Relaxed structures from a DFT study of the reaction Me* + H* → CH4 (ligand's removal by adsorbed hydrogen; following CH4 → Me* + H*) on bare Rh(111)

They can include metastable forms and reference structures, such as a clean host or a free molecule. Learned potentials proposed many of the starting structures, and made any amorphous part.

A slab (CH4Rh64, net moment 0.8 μB), relaxed in r2SCAN+rVV10 with the first 32 atoms held:
69
Lattice="10.7142 0 0 -5.3571 9.2788 0 0 0 22.5" pbc="T T F"
Rh 0 1.546 6
Rh 2.679 1.546 6
Rh 5.357 1.546 6
Rh 8.036 1.546 6
Rh -1.339 3.866 6
Rh 1.339 3.866 6
Rh 4.018 3.866 6
Rh 6.696 3.866 6
Rh -2.679 6.186 6
Rh 0 6.186 6
Rh 2.679 6.186 6
Rh 5.357 6.186 6
Rh -4.018 8.506 6
Rh -1.339 8.506 6
Rh 1.339 8.506 6
Rh 4.018 8.506 6
Rh 1.339 0.773 8.187
Rh 4.018 0.773 8.187
Rh 6.696 0.773 8.187
Rh 9.375 0.773 8.187
Rh 0 3.093 8.187
Rh 2.679 3.093 8.187
Rh 5.357 3.093 8.187
Rh 8.036 3.093 8.187
Rh -1.339 5.413 8.187
Rh 1.339 5.413 8.187
Rh 4.018 5.413 8.187
Rh 6.696 5.413 8.187
Rh -2.679 7.732 8.187
Rh 0 7.732 8.187
Rh 2.679 7.732 8.187
Rh 5.357 7.732 8.187
Rh 2.681 0 10.339
Rh 5.357 0.011 10.346
Rh 8.032 0 10.336
Rh 1.345 2.315 10.341
Rh 4.025 2.316 10.349
Rh 9.364 2.32 10.336
Rh -0.006 4.641 10.334
Rh 2.68 4.635 10.338
Rh 5.354 4.633 10.346
Rh 8.028 4.639 10.341
Rh 1.337 6.959 10.338
Rh 4.019 6.955 10.338
Rh 6.695 6.959 10.34
Rh -5.357 9.277 10.336
Rh 6.686 2.316 10.356
Rh -1.341 6.974 10.367
Rh -0.014 1.546 12.495
Rh 8.045 1.533 12.497
Rh 2.627 1.561 12.484
Rh -1.343 3.859 12.495
Rh 1.329 3.866 12.494
Rh 3.989 3.89 12.522
Rh 6.712 3.868 12.521
Rh -2.684 6.179 12.497
Rh 0.004 6.164 12.495
Rh 2.681 6.18 12.496
Rh 5.358 6.196 12.502
Rh -4.035 8.501 12.493
Rh 1.378 8.48 12.486
Rh 4.022 8.503 12.496
Rh 5.341 1.49 12.626
Rh -1.329 8.485 12.551
H 5.363 3.108 13.496
C 4.6 0.515 14.354
H -1.215 8.742 14.427
H 3.873 1.16 14.855
H 5.506 0.421 14.959

A slab (CH4Rh64, net moment 0.8 μB), relaxed in r2SCAN+rVV10 with the first 32 atoms held:
69
Lattice="10.7142 0 0 -5.3571 9.2788 0 0 0 22.5" pbc="T T F"
Rh 0 1.546 6
Rh 2.679 1.546 6
Rh 5.357 1.546 6
Rh 8.036 1.546 6
Rh -1.339 3.866 6
Rh 1.339 3.866 6
Rh 4.018 3.866 6
Rh 6.696 3.866 6
Rh -2.679 6.186 6
Rh 0 6.186 6
Rh 2.679 6.186 6
Rh 5.357 6.186 6
Rh -4.018 8.506 6
Rh -1.339 8.506 6
Rh 1.339 8.506 6
Rh 4.018 8.506 6
Rh 1.339 0.773 8.187
Rh 4.018 0.773 8.187
Rh 6.696 0.773 8.187
Rh 9.375 0.773 8.187
Rh 0 3.093 8.187
Rh 2.679 3.093 8.187
Rh 5.357 3.093 8.187
Rh 8.036 3.093 8.187
Rh -1.339 5.413 8.187
Rh 1.339 5.413 8.187
Rh 4.018 5.413 8.187
Rh 6.696 5.413 8.187
Rh -2.679 7.732 8.187
Rh 0 7.732 8.187
Rh 2.679 7.732 8.187
Rh 5.357 7.732 8.187
Rh -0.001 0.001 10.337
Rh 2.684 0.009 10.336
Rh 5.36 0.006 10.341
Rh 8.036 0.001 10.34
Rh 1.342 2.323 10.336
Rh 6.692 2.325 10.346
Rh 9.371 2.321 10.338
Rh 0.002 4.641 10.338
Rh 2.687 4.634 10.346
Rh 5.35 4.635 10.349
Rh 8.031 4.64 10.338
Rh -1.335 6.963 10.334
Rh 4.017 6.957 10.339
Rh 6.689 6.956 10.341
Rh 4.02 2.33 10.356
Rh 1.353 6.953 10.366
Rh -0.005 1.544 12.495
Rh 2.663 1.544 12.497
Rh 5.351 1.532 12.521
Rh 8.044 1.541 12.502
Rh 1.298 3.845 12.486
Rh -1.346 3.868 12.496
Rh 6.731 3.879 12.521
Rh -2.673 6.195 12.494
Rh -0.02 6.193 12.495
Rh 5.396 6.223 12.484
Rh -4.011 8.518 12.495
Rh -1.343 8.512 12.495
Rh 1.337 8.514 12.497
Rh 4.022 8.522 12.493
Rh 3.977 3.908 12.625
Rh 2.656 6.187 12.553
H 5.366 3.081 13.495
C 3.502 5.031 14.355
H 2.822 5.956 14.427
H 4.423 5.337 14.858
H 2.963 4.295 14.959

A slab (CH4Rh64, net moment 0.7 μB), relaxed in r2SCAN+rVV10 with the first 32 atoms held:
69
Lattice="10.7142 0 0 -5.3571 9.2788 0 0 0 22.5" pbc="T T F"
Rh 0 1.546 6
Rh 2.679 1.546 6
Rh 5.357 1.546 6
Rh 8.036 1.546 6
Rh -1.339 3.866 6
Rh 1.339 3.866 6
Rh 4.018 3.866 6
Rh 6.696 3.866 6
Rh -2.679 6.186 6
Rh 0 6.186 6
Rh 2.679 6.186 6
Rh 5.357 6.186 6
Rh -4.018 8.506 6
Rh -1.339 8.506 6
Rh 1.339 8.506 6
Rh 4.018 8.506 6
Rh 1.339 0.773 8.187
Rh 4.018 0.773 8.187
Rh 6.696 0.773 8.187
Rh 9.375 0.773 8.187
Rh 0 3.093 8.187
Rh 2.679 3.093 8.187
Rh 5.357 3.093 8.187
Rh 8.036 3.093 8.187
Rh -1.339 5.413 8.187
Rh 1.339 5.413 8.187
Rh 4.018 5.413 8.187
Rh 6.696 5.413 8.187
Rh -2.679 7.732 8.187
Rh 0 7.732 8.187
Rh 2.679 7.732 8.187
Rh 5.357 7.732 8.187
Rh 2.683 0.008 10.335
Rh 5.359 0.005 10.342
Rh 8.036 0 10.339
Rh 10.713 0 10.337
Rh 1.34 2.323 10.335
Rh 6.693 2.324 10.339
Rh 9.372 2.321 10.338
Rh 0.003 4.64 10.337
Rh 2.687 4.633 10.346
Rh 5.347 4.634 10.345
Rh 8.03 4.64 10.339
Rh -1.336 6.965 10.335
Rh 4.016 6.958 10.339
Rh 6.691 6.956 10.338
Rh 4.018 2.326 10.355
Rh 1.353 6.953 10.367
Rh -0.006 1.544 12.496
Rh 2.652 1.534 12.523
Rh 8.031 1.549 12.498
Rh 5.373 1.55 12.53
Rh -1.351 3.869 12.496
Rh 1.289 3.854 12.485
Rh 6.711 3.874 12.496
Rh -2.675 6.191 12.494
Rh -0.019 6.192 12.494
Rh 5.393 6.209 12.476
Rh -4.014 8.516 12.495
Rh -1.342 8.497 12.493
Rh 1.335 8.516 12.499
Rh 4.021 8.522 12.493
Rh 3.994 3.918 12.638
Rh 2.66 6.186 12.558
H 4.023 2.308 13.503
C 3.406 4.965 14.375
H 2.882 5.99 14.425
H 2.736 4.307 14.931
H 4.33 5.139 14.934

A slab (CH4Rh64, net moment 0.7 μB), relaxed in r2SCAN+rVV10 with the first 32 atoms held:
69
Lattice="10.7142 0 0 -5.3571 9.2788 0 0 0 22.5" pbc="T T F"
Rh 0 1.546 6
Rh 2.679 1.546 6
Rh 5.357 1.546 6
Rh 8.036 1.546 6
Rh -1.339 3.866 6
Rh 1.339 3.866 6
Rh 4.018 3.866 6
Rh 6.696 3.866 6
Rh -2.679 6.186 6
Rh 0 6.186 6
Rh 2.679 6.186 6
Rh 5.357 6.186 6
Rh -4.018 8.506 6
Rh -1.339 8.506 6
Rh 1.339 8.506 6
Rh 4.018 8.506 6
Rh 1.339 0.773 8.187
Rh 4.018 0.773 8.187
Rh 6.696 0.773 8.187
Rh 9.375 0.773 8.187
Rh 0 3.093 8.187
Rh 2.679 3.093 8.187
Rh 5.357 3.093 8.187
Rh 8.036 3.093 8.187
Rh -1.339 5.413 8.187
Rh 1.339 5.413 8.187
Rh 4.018 5.413 8.187
Rh 6.696 5.413 8.187
Rh -2.679 7.732 8.187
Rh 0 7.732 8.187
Rh 2.679 7.732 8.187
Rh 5.357 7.732 8.187
Rh 0.001 0.002 10.337
Rh 5.356 0.002 10.336
Rh 8.034 0.001 10.338
Rh -1.339 2.319 10.338
Rh 1.342 2.32 10.336
Rh 4.018 2.32 10.344
Rh 6.693 2.32 10.345
Rh -2.677 4.64 10.332
Rh 2.681 4.636 10.342
Rh -1.339 6.961 10.337
Rh 1.341 6.958 10.338
Rh 4.018 6.956 10.339
Rh 6.694 6.958 10.338
Rh 2.679 0.014 10.36
Rh 0.008 4.637 10.352
Rh 5.347 4.63 10.365
Rh -0.028 1.527 12.49
Rh 2.666 1.523 12.541
Rh 5.385 1.504 12.519
Rh 8.048 1.54 12.5
Rh -1.34 3.868 12.493
Rh 1.316 3.875 12.531
Rh 6.734 3.884 12.518
Rh -2.678 6.189 12.495
Rh -0.005 6.192 12.495
Rh 2.679 6.219 12.494
Rh 5.361 6.204 12.502
Rh -4.02 8.499 12.497
Rh -1.338 8.502 12.496
Rh 1.34 8.502 12.496
Rh 4.02 8.505 12.497
Rh 4.004 3.891 12.567
H 5.439 3.072 13.467
C 2.574 3.105 14.189
H 2.6 2.057 14.574
H 1.631 3.551 14.589
H 3.402 3.642 14.686

A slab (CH4Rh64, net moment 0.8 μB), relaxed in r2SCAN+rVV10 with the first 32 atoms held:
69
Lattice="10.7142 0 0 -5.3571 9.2788 0 0 0 22.5" pbc="T T F"
Rh 0 1.546 6
Rh 2.679 1.546 6
Rh 5.357 1.546 6
Rh 8.036 1.546 6
Rh -1.339 3.866 6
Rh 1.339 3.866 6
Rh 4.018 3.866 6
Rh 6.696 3.866 6
Rh -2.679 6.186 6
Rh 0 6.186 6
Rh 2.679 6.186 6
Rh 5.357 6.186 6
Rh -4.018 8.506 6
Rh -1.339 8.506 6
Rh 1.339 8.506 6
Rh 4.018 8.506 6
Rh 1.339 0.773 8.187
Rh 4.018 0.773 8.187
Rh 6.696 0.773 8.187
Rh 9.375 0.773 8.187
Rh 0 3.093 8.187
Rh 2.679 3.093 8.187
Rh 5.357 3.093 8.187
Rh 8.036 3.093 8.187
Rh -1.339 5.413 8.187
Rh 1.339 5.413 8.187
Rh 4.018 5.413 8.187
Rh 6.696 5.413 8.187
Rh -2.679 7.732 8.187
Rh 0 7.732 8.187
Rh 2.679 7.732 8.187
Rh 5.357 7.732 8.187
Rh -0.002 0.001 10.337
Rh 2.678 0.007 10.34
Rh 5.354 0.003 10.339
Rh 8.032 0.003 10.338
Rh 1.341 2.322 10.339
Rh 4.018 2.328 10.349
Rh 6.689 2.321 10.346
Rh 9.374 2.319 10.34
Rh 2.688 4.635 10.346
Rh 8.032 4.634 10.341
Rh -1.341 6.953 10.334
Rh 1.338 6.957 10.337
Rh 4.017 6.956 10.336
Rh 6.691 6.95 10.336
Rh 0.012 4.63 10.366
Rh 5.349 4.632 10.356
Rh -0.012 1.534 12.494
Rh 2.666 1.494 12.484
Rh 5.363 1.51 12.522
Rh 8.044 1.541 12.502
Rh -1.348 3.864 12.497
Rh 6.706 3.878 12.521
Rh -2.685 6.186 12.495
Rh -0.016 6.199 12.495
Rh 2.676 6.232 12.486
Rh 5.352 6.2 12.497
Rh -4.025 8.494 12.495
Rh -1.344 8.496 12.494
Rh 1.335 8.51 12.496
Rh 4.017 8.511 12.495
Rh 1.328 3.884 12.553
Rh 3.961 3.881 12.625
H 5.373 3.093 13.496
C 2.748 3.745 14.355
H 1.605 3.86 14.425
H 2.952 2.8 14.865
H 3.107 4.588 14.953
